Relaxed structures: MoS2 on PtTeS

In the stack, the two sheets are strained by up to about 3% to share a cell.

The stack (Mo4Pt3S11Te3), relaxed in r2SCAN+rVV10:
21
Lattice="6.4273 0 0 -3.2137 5.5662 0 0 0 23.0575" pbc="T T F"
Te 1.068 1.855 6.974
Te -2.142 3.713 6.973
Te 1.072 5.564 6.973
Pt 3.213 1.855 8.444
Pt 6.426 0 8.453
Pt 0 3.71 8.452
S 2.146 0.009 9.669
S 5.349 1.855 9.676
S 2.144 3.702 9.674
S 0.315 2.027 12.956
S 3.522 2.026 12.953
S -1.298 4.801 12.965
S 1.916 4.814 12.96
Mo 0.311 0.171 14.503
Mo 3.523 0.171 14.502
Mo -1.296 2.95 14.502
Mo 1.918 2.955 14.501
S 0.311 2.026 16.045
S 3.524 2.026 16.044
S -1.296 4.808 16.046
S 1.917 4.81 16.045
